Relaxed structures: F-43m GaN(110) on Pbcm TlF(100)

6 cells of GaN(110) on 3 of TlF(100), with [1-1-2] along [010]; the film is strained by −2.8% and −2.9% in the plane and +1.8% along its normal. The learned potential PET-MAD placed the film on the substrate, for up to three pairs of terminations. DFT then relaxed up to 6 Å on each side of the interface, with the rest of the substrate held and the rest of the film rigid, and the same atoms of each slab alone.

The interface (36 F, 72 Ga, 72 N and 36 Tl atoms), relaxed in r2SCAN+rVV10:
216
Lattice="0 5.3555 0 -15.1313 0 0 0 0 50.4" pbc="T T F"
Tl -11.348 0.067 7.269
Tl -6.304 0.067 7.269
Tl -1.26 0.067 7.269
Tl -13.868 2.627 7.276
Tl -8.825 2.627 7.276
Tl -3.781 2.627 7.276
F -11.345 3.015 8.033
F -6.302 3.015 8.033
F -1.258 3.015 8.033
F -13.865 5.038 8.033
F -8.821 5.038 8.033
F -3.778 5.038 8.033
F -11.349 0.336 9.694
F -6.306 0.336 9.694
F -1.262 0.336 9.694
F -13.873 2.349 9.698
F -8.829 2.349 9.698
F -3.786 2.349 9.698
Tl -11.351 2.744 10.451
Tl -6.308 2.744 10.451
Tl -1.264 2.744 10.451
Tl -13.872 5.292 10.452
Tl -8.828 5.292 10.452
Tl -3.785 5.292 10.452
Tl -11.348 0.07 13.369
Tl -6.305 0.07 13.369
Tl -1.261 0.07 13.369
Tl -13.87 2.608 13.369
Tl -8.827 2.608 13.369
Tl -3.783 2.608 13.369
F -11.348 3.015 14.119
F -6.305 3.015 14.119
F -1.261 3.015 14.119
F -13.87 5.018 14.119
F -8.827 5.018 14.119
F -3.783 5.018 14.119
F -11.348 0.337 15.79
F -6.305 0.337 15.79
F -1.261 0.337 15.79
F -13.87 2.341 15.79
F -8.827 2.341 15.79
F -3.783 2.341 15.79
Tl -11.348 2.748 16.54
Tl -6.305 2.748 16.54
Tl -1.261 2.748 16.54
Tl -13.87 5.286 16.54
Tl -8.827 5.286 16.54
Tl -3.783 5.286 16.54
Tl -1.35 0.15 19.332
Tl -13.903 2.58 19.305
Tl -11.351 0.039 19.473
Tl -6.401 0.3 19.69
Tl -8.788 2.766 19.728
F -3.852 4.973 19.667
F -1.237 3.104 19.855
F -13.851 4.952 20.114
Tl -3.951 2.662 20.195
F -11.405 2.961 20.361
F -8.917 5.189 20.498
F -6.364 3.416 20.561
F -13.907 2.133 21.734
F -1.256 0.322 21.823
F -11.434 0.272 21.882
F -6.378 0.957 22.117
F -8.98 2.652 22.117
Tl -1.215 2.838 22.431
Tl -13.977 5.155 22.479
Tl -3.925 0.011 22.718
Tl -11.599 2.593 22.666
Tl -9.076 0.044 22.85
Tl -6.672 3.009 23.228
F -4.021 2.387 23.693
N -6.742 1.316 25.254
N -14.263 1.388 25.251
N -9.214 3.112 25.266
Ga -3.512 3.155 25.343
N -1.652 3.155 25.279
N -4.183 4.902 25.259
N -11.727 4.955 25.266
Ga -11.05 3.247 25.419
Ga -6.021 4.981 25.417
Ga -8.576 1.4 25.478
Ga -0.935 1.492 25.545
Ga -13.55 5.055 25.463
Ga -11.154 0.429 26.9
N -9.25 0.408 26.945
Ga -3.59 0.413 26.869
N -1.683 0.443 26.936
Ga -13.655 2.238 26.887
N -11.753 2.242 26.907
Ga -6.099 2.187 26.877
N -4.199 2.219 26.893
N -14.28 4.037 26.914
Ga -8.626 3.963 26.893
N -6.72 3.994 26.906
Ga -1.061 4.003 26.889
N -6.712 1.332 28.521
N -14.277 1.357 28.524
Ga -11.145 3.106 28.543
N -9.234 3.114 28.537
Ga -3.584 3.09 28.517
N -1.67 3.131 28.529
Ga -13.669 4.899 28.549
N -11.759 4.917 28.538
Ga -6.099 4.874 28.535
N -4.191 4.906 28.518
Ga -8.622 1.304 28.556
Ga -1.059 1.323 28.561
Ga -3.588 0.414 30.138
Ga -13.671 2.209 30.147
N -11.76 2.232 30.147
Ga -6.101 2.198 30.141
N -4.191 2.229 30.14
N -14.285 4.02 30.148
Ga -8.625 3.983 30.148
N -6.714 4.011 30.145
Ga -1.066 3.988 30.146
Ga -11.15 0.42 30.151
N -9.239 0.437 30.155
N -1.675 0.444 30.153
N -14.281 1.339 31.761
Ga -8.626 1.311 31.761
N -6.715 1.339 31.761
Ga -1.061 1.311 31.761
Ga -11.148 3.096 31.761
N -9.237 3.124 31.761
Ga -3.583 3.096 31.761
N -1.671 3.124 31.761
Ga -13.67 4.881 31.761
N -11.759 4.909 31.761
Ga -6.104 4.881 31.761
N -4.193 4.909 31.761
Ga -11.148 0.418 33.378
N -9.237 0.446 33.378
Ga -3.583 0.418 33.378
N -1.671 0.446 33.378
Ga -13.67 2.204 33.378
N -11.759 2.231 33.378
Ga -6.104 2.204 33.378
N -4.193 2.231 33.378
N -14.281 4.016 33.378
Ga -8.626 3.989 33.378
N -6.715 4.016 33.378
Ga -1.061 3.989 33.378
N -14.281 1.339 34.996
Ga -8.626 1.311 34.996
N -6.715 1.339 34.996
Ga -1.061 1.311 34.996
Ga -11.148 3.096 34.996
N -9.237 3.124 34.996
Ga -3.583 3.096 34.996
N -1.671 3.124 34.996
Ga -13.67 4.881 34.996
N -11.759 4.909 34.996
Ga -6.104 4.881 34.996
N -4.193 4.909 34.996
Ga -11.148 0.418 36.613
N -9.237 0.446 36.613
Ga -3.583 0.418 36.613
N -1.671 0.446 36.613
Ga -13.67 2.204 36.613
N -11.759 2.231 36.613
Ga -6.104 2.204 36.613
N -4.193 2.231 36.613
N -14.281 4.016 36.613
Ga -8.626 3.989 36.613
N -6.715 4.016 36.613
Ga -1.061 3.989 36.613
N -14.281 1.339 38.231
Ga -8.626 1.311 38.231
N -6.715 1.339 38.231
Ga -1.061 1.311 38.231
Ga -11.148 3.096 38.231
N -9.237 3.124 38.231
Ga -3.583 3.096 38.231
N -1.671 3.124 38.231
Ga -13.67 4.881 38.231
N -11.759 4.909 38.231
Ga -6.104 4.881 38.231
N -4.193 4.909 38.231
Ga -11.141 0.426 39.825
Ga -3.575 0.426 39.825
Ga -13.663 2.211 39.825
Ga -6.097 2.211 39.825
Ga -8.619 3.996 39.825
Ga -1.054 3.996 39.825
N -9.23 0.453 39.85
N -1.664 0.453 39.85
N -11.752 2.239 39.85
N -4.186 2.239 39.85
N -14.274 4.024 39.85
N -6.708 4.024 39.85
N -14.281 1.334 41.454
Ga -8.618 1.32 41.498
N -6.715 1.334 41.454
Ga -1.052 1.32 41.498
Ga -11.14 3.105 41.498
N -9.237 3.119 41.454
Ga -3.574 3.105 41.498
N -1.672 3.119 41.454
Ga -13.662 4.89 41.498
N -11.759 4.905 41.454
Ga -6.096 4.89 41.498
N -4.194 4.905 41.454
Ga -11.024 0.585 42.879
Ga -3.459 0.585 42.879
Ga -13.546 2.371 42.879
Ga -5.981 2.371 42.879
Ga -8.503 4.156 42.879
Ga -0.937 4.156 42.879
N -9.221 0.461 43.125
N -1.655 0.461 43.125
N -11.743 2.246 43.125
N -4.177 2.246 43.125
N -14.264 4.031 43.125
N -6.699 4.031 43.125

The strained slab of F-43m GaN(110) alone (72 Ga and 72 N atoms), relaxed in r2SCAN+rVV10:
144
Lattice="0 5.3555 0 -15.1313 0 0 0 0 32" pbc="T T F"
N -14.269 1.358 7.058
N -6.703 1.358 7.058
N -9.225 3.143 7.058
N -1.66 3.143 7.058
N -11.747 4.928 7.058
N -4.182 4.928 7.058
Ga -8.509 1.481 7.295
Ga -0.944 1.481 7.295
Ga -11.031 3.266 7.295
Ga -3.466 3.266 7.295
Ga -13.553 5.051 7.295
Ga -5.988 5.051 7.295
Ga -11.146 0.426 8.687
N -9.243 0.442 8.728
Ga -3.58 0.426 8.687
N -1.677 0.442 8.728
Ga -13.667 2.212 8.687
N -11.765 2.227 8.728
Ga -6.102 2.212 8.687
N -4.199 2.227 8.728
N -14.286 4.012 8.728
Ga -8.624 3.997 8.687
N -6.721 4.012 8.728
Ga -1.058 3.997 8.687
N -14.279 1.346 10.338
N -6.713 1.346 10.338
N -9.235 3.131 10.338
N -1.67 3.131 10.338
N -11.757 4.916 10.338
N -4.191 4.916 10.338
Ga -8.625 1.318 10.357
Ga -1.059 1.318 10.357
Ga -11.147 3.103 10.357
Ga -3.581 3.103 10.357
Ga -13.669 4.888 10.357
Ga -6.103 4.888 10.357
Ga -11.152 0.42 11.953
N -9.24 0.447 11.96
Ga -3.586 0.42 11.953
N -1.674 0.447 11.96
Ga -13.673 2.205 11.953
N -11.762 2.232 11.96
Ga -6.108 2.205 11.953
N -4.196 2.232 11.96
N -14.284 4.018 11.96
Ga -8.63 3.991 11.953
N -6.718 4.018 11.96
Ga -1.064 3.991 11.953
N -14.283 1.342 13.57
Ga -8.629 1.315 13.57
N -6.718 1.342 13.57
Ga -1.063 1.315 13.57
Ga -11.151 3.1 13.57
N -9.239 3.127 13.57
Ga -3.585 3.1 13.57
N -1.674 3.127 13.57
Ga -13.673 4.885 13.57
N -11.761 4.912 13.57
Ga -6.107 4.885 13.57
N -4.196 4.912 13.57
Ga -11.151 0.422 15.188
N -9.239 0.45 15.188
Ga -3.585 0.422 15.188
N -1.674 0.45 15.188
Ga -13.673 2.207 15.188
N -11.761 2.235 15.188
Ga -6.107 2.207 15.188
N -4.196 2.235 15.188
N -14.283 4.02 15.188
Ga -8.629 3.992 15.188
N -6.718 4.02 15.188
Ga -1.063 3.992 15.188
N -14.283 1.342 16.805
Ga -8.629 1.315 16.805
N -6.718 1.342 16.805
Ga -1.063 1.315 16.805
Ga -11.151 3.1 16.805
N -9.239 3.127 16.805
Ga -3.585 3.1 16.805
N -1.674 3.127 16.805
Ga -13.673 4.885 16.805
N -11.761 4.912 16.805
Ga -6.107 4.885 16.805
N -4.196 4.912 16.805
Ga -11.151 0.422 18.423
N -9.239 0.45 18.423
Ga -3.585 0.422 18.423
N -1.674 0.45 18.423
Ga -13.673 2.207 18.423
N -11.761 2.235 18.423
Ga -6.107 2.207 18.423
N -4.196 2.235 18.423
N -14.283 4.02 18.423
Ga -8.629 3.992 18.423
N -6.718 4.02 18.423
Ga -1.063 3.992 18.423
N -14.283 1.342 20.041
Ga -8.629 1.315 20.041
N -6.718 1.342 20.041
Ga -1.063 1.315 20.041
Ga -11.151 3.1 20.041
N -9.239 3.127 20.041
Ga -3.585 3.1 20.041
N -1.674 3.127 20.041
Ga -13.673 4.885 20.041
N -11.761 4.912 20.041
Ga -6.107 4.885 20.041
N -4.196 4.912 20.041
Ga -11.144 0.43 21.635
Ga -3.578 0.43 21.635
Ga -13.666 2.215 21.635
Ga -6.1 2.215 21.635
Ga -8.622 4 21.635
Ga -1.056 4 21.635
N -9.233 0.457 21.66
N -1.667 0.457 21.66
N -11.755 2.242 21.66
N -4.189 2.242 21.66
N -14.276 4.027 21.66
N -6.711 4.027 21.66
N -14.284 1.338 23.263
Ga -8.621 1.323 23.308
N -6.718 1.338 23.263
Ga -1.055 1.323 23.308
Ga -11.143 3.109 23.308
N -9.24 3.123 23.263
Ga -3.577 3.109 23.308
N -1.675 3.123 23.263
Ga -13.665 4.894 23.308
N -11.762 4.908 23.263
Ga -6.099 4.894 23.308
N -4.196 4.908 23.263
Ga -11.027 0.589 24.689
Ga -3.461 0.589 24.689
Ga -13.549 2.374 24.689
Ga -5.983 2.374 24.689
Ga -8.505 4.159 24.689
Ga -0.94 4.159 24.689
N -9.223 0.464 24.934
N -1.658 0.464 24.934
N -11.745 2.249 24.934
N -4.18 2.249 24.934
N -14.267 4.035 24.934
N -6.702 4.035 24.934
